Relaxed structures: Im-3m K(110) on P63/m PrBr3(10-10)

5 cells of K(110) on 3 of PrBr3(10-10), with [1-1-3] along [1-213]; the film is strained by +3.6% and +2.6% in the plane and −1.7% along its normal. The learned potential PET-MAD placed the film on the substrate, for up to three pairs of terminations. DFT then relaxed up to 6 Å on each side of the interface, with the rest of the substrate held and the rest of the film rigid, and the same atoms of each slab alone.

The interface (Br54K20Pr18), relaxed in r2SCAN+rVV10:
92
Lattice="4.4416 7.9343 0 -8.8832 7.9343 0 0 0 46.08" pbc="T T F"
Br -3.328 4.936 6.873
Br 1.114 4.936 6.873
Br -3.328 12.871 6.873
Br -7.768 9.755 8.366
Br -3.326 9.755 8.366
Br 1.115 9.755 8.366
Pr -1.104 3.993 8.678
Pr -5.546 11.927 8.678
Pr -1.104 11.927 8.678
Br -5.549 7.062 8.996
Br -1.107 7.062 8.996
Br 3.334 7.062 8.996
Br -3.329 4.796 10.658
Br 1.113 4.797 10.658
Br -3.329 12.731 10.658
Pr -7.773 7.913 10.959
Pr -3.332 7.913 10.959
Pr 1.11 7.913 10.959
Br -1.112 2.075 11.197
Br -5.553 10.009 11.197
Br -1.112 10.009 11.197
Br -5.552 6.673 12.692
Br -1.11 6.673 12.692
Br 3.331 6.673 12.692
Br -7.773 9.195 13.875
Br -3.331 9.195 13.875
Br 1.11 9.195 13.875
Br -3.331 5.832 15.332
Br 1.11 5.832 15.332
Br -3.331 13.767 15.332
Pr -5.552 7.934 15.574
Pr -1.11 7.934 15.574
Pr 3.331 7.934 15.574
Br -1.11 3.126 15.923
Br -5.552 11.06 15.923
Br -1.11 11.06 15.923
Br -7.773 8.776 17.516
Br -3.331 8.776 17.516
Br 1.11 8.776 17.516
Pr -3.331 3.967 17.864
Pr 1.11 3.967 17.864
Pr -3.331 11.902 17.864
Br -5.552 6.069 18.107
Br -1.11 6.069 18.107
Br 3.331 6.069 18.107
Br -1.11 2.706 19.564
Br -5.552 10.641 19.564
Br -1.11 10.641 19.564
Br -3.331 5.228 20.746
Br 1.11 5.228 20.746
Br -3.331 13.162 20.746
Br -7.764 9.825 22.296
Br -3.332 9.841 22.293
Br 1.101 9.826 22.299
Pr -1.106 3.982 22.394
Pr -5.55 11.938 22.415
Pr -1.115 11.93 22.403
Br -5.555 7.073 22.74
Br -1.1 7.066 22.711
Br 3.327 7.074 22.771
Br -3.323 4.795 24.404
Br 1.091 4.799 24.446
Br -3.316 12.733 24.487
Pr -3.296 7.848 24.578
Pr -7.76 7.852 24.621
Pr 1.064 7.853 24.631
Br -1.111 2.1 25.274
Br -5.547 10.023 25.288
Br -1.111 10.026 25.338
Br 3.28 6.761 26.649
Br -1.173 6.702 26.7
Br -5.451 6.764 26.667
K 1.132 3.487 27.438
K -3.353 3.963 27.49
K -3.302 12.671 27.8
K -3.413 8.466 28.597
K 1.113 7.584 28.922
K -0.897 1.413 31.773
K -1.087 10.616 31.817
K -5.668 12.129 31.778
K -1.466 5.756 31.916
K -5.894 7.247 31.868
K 0.992 2.634 35.557
K -3.45 4.221 35.557
K 0.992 7.394 35.557
K -3.45 8.981 35.557
K -3.45 13.742 35.557
K -1.228 5.806 39.236
K -5.669 7.393 39.236
K 3.214 8.98 39.236
K -1.228 10.567 39.236
K -5.669 12.153 39.236

The strained slab of Im-3m K(110) alone (K20), relaxed in r2SCAN+rVV10:
20
Lattice="4.4416 7.9343 0 -8.8832 7.9343 0 0 0 25.6" pbc="T T F"
K 1.17 2.412 7.299
K -3.267 4.006 7.332
K 1.143 7.189 7.297
K -3.289 8.758 7.294
K -3.297 13.507 7.321
K -1.241 5.817 10.982
K -5.699 7.421 10.971
K 3.182 8.995 10.963
K -1.273 10.596 10.966
K -5.695 12.171 10.97
K 0.973 2.609 14.628
K -3.468 4.196 14.628
K 0.973 7.37 14.628
K -3.468 8.957 14.628
K -3.468 13.717 14.628
K -1.246 5.782 18.306
K -5.688 7.368 18.306
K 3.195 8.955 18.306
K -1.246 10.542 18.306
K -5.688 12.129 18.306
